Relaxed structures from a DFT study of a free-standing (001) film of 6 cation layers cut from polar orthorhombic (Pca21) HfO2; polar axis c, with 2 HCl taken up on each face per 26 Å² cell, faces named by its polarization as cut

They can include metastable forms, forms that only their symmetry keeps from distorting, and reference structures, such as a clean host or a free molecule. Many lattices were held, and may come from another functional. Learned potentials proposed many of the starting structures, and made any amorphous part.

A film (4 Cl, 4 H, 12 Hf and 24 O atoms), relaxed in r2SCAN+rVV10:
44
Lattice="5.0147 0 0 0 5.2247 0 0 0 32" pbc="T T F"
Cl 2.186 0.065 7.01
Cl 4.644 2.189 7.546
H 1.982 3.171 7.769
H 4.853 4.703 7.793
O 2.121 2.762 8.644
O 4.936 4.763 8.758
Hf 1.36 0.956 9.198
Hf 3.824 3.298 9.71
O 2.615 4.957 10.149
O 4.987 1.733 10.592
O 2.488 2.15 11.003
O 4.748 4.186 11.372
Hf 3.499 0.551 11.892
Hf 0.994 2.861 12.287
O 2.229 4.459 12.762
O 4.943 1.277 13.248
O 2.44 1.666 13.581
O 0.143 3.718 14.022
Hf 1.39 0.074 14.518
Hf 3.905 2.392 14.922
O 2.651 3.985 15.412
O 4.978 0.82 15.879
O 2.466 1.201 16.217
O 4.767 3.271 16.624
Hf 3.498 4.818 17.171
Hf 1.005 1.95 17.535
O 2.248 3.528 18.1
O 4.923 0.409 18.496
O 2.428 0.741 18.887
O 0.031 2.953 19.129
Hf 1.263 4.377 19.864
Hf 3.862 1.634 20.072
O 2.558 3.055 20.738
O 0.413 0.718 21.056
O 0.213 3.405 21.594
O 2.973 0.616 21.706
Hf 1.538 2.082 22.381
Hf 4.259 4.724 22.82
O 3.118 3.053 23.281
O 0.906 0.439 23.472
H 3.189 2.842 24.227
H 1.237 0.32 24.38
Cl 0.615 3.043 24.591
Cl 3.377 0.346 24.99

A film (4 Cl, 4 H, 12 Hf and 24 O atoms), relaxed in r2SCAN+rVV10:
44
Lattice="5.0147 0 0 0 5.2247 0 0 0 31.1" pbc="T T F"
Cl 1.597 1.133 6.976
Cl 3.419 3.746 6.975
H 4.025 1.1 7.598
H 0.991 3.712 7.598
O 4.243 1.273 8.526
O 0.773 3.885 8.527
Hf 1.094 0.68 9.277
Hf 3.921 3.292 9.277
O 2.438 2.022 10.193
O 2.578 4.634 10.193
O 0.028 2.071 10.671
O 4.988 4.684 10.671
Hf 3.577 0.772 11.575
Hf 1.439 3.385 11.574
O 2.96 2.517 12.613
O 2.056 5.129 12.613
O 4.565 0.689 13.356
O 0.45 3.301 13.355
Hf 3.956 2.438 14.394
Hf 1.06 5.05 14.394
O 2.476 1.112 15.288
O 2.539 3.724 15.288
O 0.029 1.214 15.799
O 4.986 3.827 15.799
Hf 1.447 2.497 16.693
Hf 3.568 5.11 16.693
O 2.876 1.561 17.771
O 2.141 4.173 17.772
O 0.367 2.489 18.433
O 4.648 5.101 18.434
Hf 3.946 1.543 19.515
Hf 1.07 4.155 19.515
O 2.502 0.225 20.425
O 2.513 2.837 20.425
O 4.971 0.269 20.907
O 0.045 2.881 20.907
Hf 1.414 1.506 21.825
Hf 3.602 4.118 21.825
O 3.281 2.098 22.586
O 1.734 4.71 22.586
H 3.493 1.93 23.516
H 1.523 4.543 23.516
Cl 0.91 1.963 24.125
Cl 4.106 4.576 24.124

A film (4 Cl, 4 H, 12 Hf and 24 O atoms), relaxed in r2SCAN+rVV10:
44
Lattice="5.0147 0 0 0 5.2247 0 0 0 31.1" pbc="T T F"
Cl 1.611 1.103 6.988
Cl 3.435 3.716 6.987
H 4.038 1.067 7.61
H 1.004 3.679 7.611
O 4.256 1.24 8.538
O 0.787 3.852 8.539
Hf 1.108 0.648 9.288
Hf 3.934 3.26 9.288
O 2.45 1.99 10.204
O 2.592 4.603 10.204
O 0.042 2.039 10.683
O 5 4.651 10.683
Hf 3.59 0.742 11.585
Hf 1.452 3.354 11.585
O 2.984 2.496 12.617
O 2.058 5.108 12.618
O 4.568 0.65 13.371
O 0.473 3.263 13.371
Hf 3.968 2.408 14.403
Hf 1.074 5.021 14.403
O 2.485 1.091 15.29
O 2.556 3.703 15.29
O 0.049 1.182 15.811
O 4.992 3.794 15.811
Hf 1.46 2.476 16.697
Hf 3.581 5.089 16.697
O 2.981 1.623 17.729
O 2.061 4.235 17.73
O 0.476 2.39 18.483
O 4.565 5.001 18.483
Hf 3.959 1.532 19.515
Hf 1.082 4.145 19.515
O 2.492 0.235 20.417
O 2.549 2.848 20.417
O 0.084 0.283 20.896
O 4.957 2.895 20.896
Hf 1.427 1.626 21.812
Hf 3.615 4.238 21.812
O 3.294 1.033 22.562
O 1.748 3.646 22.562
H 3.511 1.207 23.49
H 1.53 3.819 23.49
Cl 0.926 1.171 24.113
Cl 4.117 3.784 24.113
